Relaxed structures from a DFT study of NO adsorbed on Cu(111)

They can include metastable forms and reference structures, such as a clean host or a free molecule. Learned potentials proposed many of the starting structures, and made any amorphous part.

A slab (Cu64NO), relaxed in rev-vdW-DF2 with the first 32 atoms held:
66
Lattice="10.2041 0 0 -5.102 8.837 0 0 0 22.5" pbc="T T F"
Cu 1.276 0.736 6
Cu 3.826 0.736 6
Cu 6.378 0.736 6
Cu 8.929 0.736 6
Cu 0 2.946 6
Cu 2.551 2.946 6
Cu 5.102 2.946 6
Cu 7.653 2.946 6
Cu -1.276 5.155 6
Cu 1.275 5.155 6
Cu 3.826 5.155 6
Cu 6.378 5.155 6
Cu -2.551 7.364 6
Cu 0 7.364 6
Cu 2.551 7.364 6
Cu 5.102 7.364 6
Cu 0 0 8.083
Cu 2.551 0 8.083
Cu 5.102 0 8.083
Cu 7.653 0 8.083
Cu -1.276 2.209 8.083
Cu 1.275 2.209 8.083
Cu 3.826 2.209 8.083
Cu 6.378 2.209 8.083
Cu -2.551 4.418 8.083
Cu 0 4.418 8.083
Cu 2.551 4.418 8.083
Cu 5.102 4.418 8.083
Cu -3.827 6.628 8.083
Cu -1.276 6.628 8.083
Cu 1.276 6.628 8.083
Cu 3.826 6.628 8.083
Cu 2.518 1.488 10.143
Cu 7.624 1.486 10.147
Cu 3.796 3.703 10.143
Cu 6.35 3.702 10.142
Cu 5.07 5.913 10.144
Cu -3.861 8.117 10.144
Cu -1.307 8.115 10.142
Cu 1.249 8.119 10.147
Cu 3.798 8.117 10.141
Cu -0.035 1.507 10.17
Cu 5.071 1.491 10.154
Cu -1.296 3.702 10.162
Cu 1.236 3.705 10.159
Cu -2.565 5.899 10.17
Cu -0.028 5.899 10.162
Cu 2.504 5.905 10.17
Cu 1.241 0.748 12.21
Cu 8.883 0.742 12.209
Cu 3.787 0.758 12.212
Cu 6.333 0.762 12.211
Cu 7.587 2.949 12.188
Cu 2.536 2.954 12.184
Cu 5.063 2.969 12.212
Cu 3.799 5.179 12.21
Cu 6.325 5.18 12.209
Cu -2.599 7.397 12.209
Cu -0.036 7.42 12.188
Cu 2.523 7.401 12.209
Cu 5.062 7.387 12.215
Cu -0.051 2.914 12.282
Cu -1.351 5.199 12.285
Cu 1.278 5.215 12.282
N -0.016 4.428 13.569
O -0.033 4.438 14.778

A slab (Cu64NO), relaxed in rev-vdW-DF2 with the first 32 atoms held:
66
Lattice="10.2041 0 0 -5.102 8.837 0 0 0 22.5" pbc="T T F"
Cu 1.276 0.736 6
Cu 3.826 0.736 6
Cu 6.378 0.736 6
Cu 8.929 0.736 6
Cu 0 2.946 6
Cu 2.551 2.946 6
Cu 5.102 2.946 6
Cu 7.653 2.946 6
Cu -1.276 5.155 6
Cu 1.275 5.155 6
Cu 3.826 5.155 6
Cu 6.378 5.155 6
Cu -2.551 7.364 6
Cu 0 7.364 6
Cu 2.551 7.364 6
Cu 5.102 7.364 6
Cu 0 0 8.083
Cu 2.551 0 8.083
Cu 5.102 0 8.083
Cu 7.653 0 8.083
Cu -1.276 2.209 8.083
Cu 1.275 2.209 8.083
Cu 3.826 2.209 8.083
Cu 6.378 2.209 8.083
Cu -2.551 4.418 8.083
Cu 0 4.418 8.083
Cu 2.551 4.418 8.083
Cu 5.102 4.418 8.083
Cu -3.827 6.628 8.083
Cu -1.276 6.628 8.083
Cu 1.276 6.628 8.083
Cu 3.826 6.628 8.083
Cu 2.518 1.495 10.143
Cu -1.302 3.701 10.146
Cu 1.247 3.699 10.14
Cu 3.791 3.7 10.143
Cu 6.346 3.697 10.141
Cu -0.03 5.905 10.146
Cu 5.068 5.908 10.143
Cu -3.858 8.122 10.143
Cu -1.304 8.121 10.141
Cu -0.048 1.487 10.169
Cu 5.087 1.482 10.168
Cu 7.625 1.481 10.161
Cu -2.583 5.91 10.153
Cu 2.515 5.926 10.169
Cu 1.254 8.121 10.161
Cu 3.786 8.124 10.158
Cu 1.246 0.761 12.21
Cu 3.772 0.763 12.207
Cu -0.029 2.983 12.208
Cu 2.51 2.97 12.214
Cu 5.052 2.98 12.207
Cu 7.616 3.002 12.187
Cu -1.321 5.181 12.21
Cu 1.228 5.162 12.208
Cu 3.791 5.168 12.21
Cu 6.336 5.177 12.211
Cu -2.591 7.389 12.211
Cu -0.068 7.368 12.187
Cu 5.085 7.374 12.185
Cu 6.298 0.782 12.281
Cu 8.929 0.797 12.28
Cu 2.498 7.333 12.28
N 7.634 0.011 13.567
O 7.616 0.022 14.775

A slab (Cu64NO), relaxed in rev-vdW-DF2 with the first 32 atoms held:
66
Lattice="10.2041 0 0 -5.102 8.837 0 0 0 22.5" pbc="T T F"
Cu 1.276 0.736 6
Cu 3.826 0.736 6
Cu 6.378 0.736 6
Cu 8.929 0.736 6
Cu 0 2.946 6
Cu 2.551 2.946 6
Cu 5.102 2.946 6
Cu 7.653 2.946 6
Cu -1.276 5.155 6
Cu 1.275 5.155 6
Cu 3.826 5.155 6
Cu 6.378 5.155 6
Cu -2.551 7.364 6
Cu 0 7.364 6
Cu 2.551 7.364 6
Cu 5.102 7.364 6
Cu 0 0 8.083
Cu 2.551 0 8.083
Cu 5.102 0 8.083
Cu 7.653 0 8.083
Cu -1.276 2.209 8.083
Cu 1.275 2.209 8.083
Cu 3.826 2.209 8.083
Cu 6.378 2.209 8.083
Cu -2.551 4.418 8.083
Cu 0 4.418 8.083
Cu 2.551 4.418 8.083
Cu 5.102 4.418 8.083
Cu -3.827 6.628 8.083
Cu -1.276 6.628 8.083
Cu 1.276 6.628 8.083
Cu 3.826 6.628 8.083
Cu -0.032 1.491 10.139
Cu 5.072 1.493 10.144
Cu 3.794 3.7 10.136
Cu 6.349 3.698 10.139
Cu -2.583 5.907 10.144
Cu 2.523 5.908 10.148
Cu 5.07 5.911 10.136
Cu -1.307 8.119 10.149
Cu 2.506 1.486 10.161
Cu 7.638 1.481 10.165
Cu -1.29 3.691 10.165
Cu 1.234 3.695 10.167
Cu -0.03 5.912 10.151
Cu -3.86 8.133 10.161
Cu 1.243 8.116 10.151
Cu 3.795 8.13 10.167
Cu 3.796 0.756 12.209
Cu 6.323 0.758 12.212
Cu 2.54 2.99 12.19
Cu 5.061 2.969 12.206
Cu 7.588 2.983 12.192
Cu -1.322 5.192 12.212
Cu 1.239 5.197 12.208
Cu 3.791 5.175 12.205
Cu 6.336 5.179 12.206
Cu -2.584 7.38 12.209
Cu -0.043 7.389 12.221
Cu 2.496 7.374 12.208
Cu 5.058 7.352 12.19
Cu 1.263 0.744 12.272
Cu 8.843 0.715 12.288
Cu -0.024 3.031 12.288
N -0.071 1.514 13.569
O -0.044 1.498 14.777
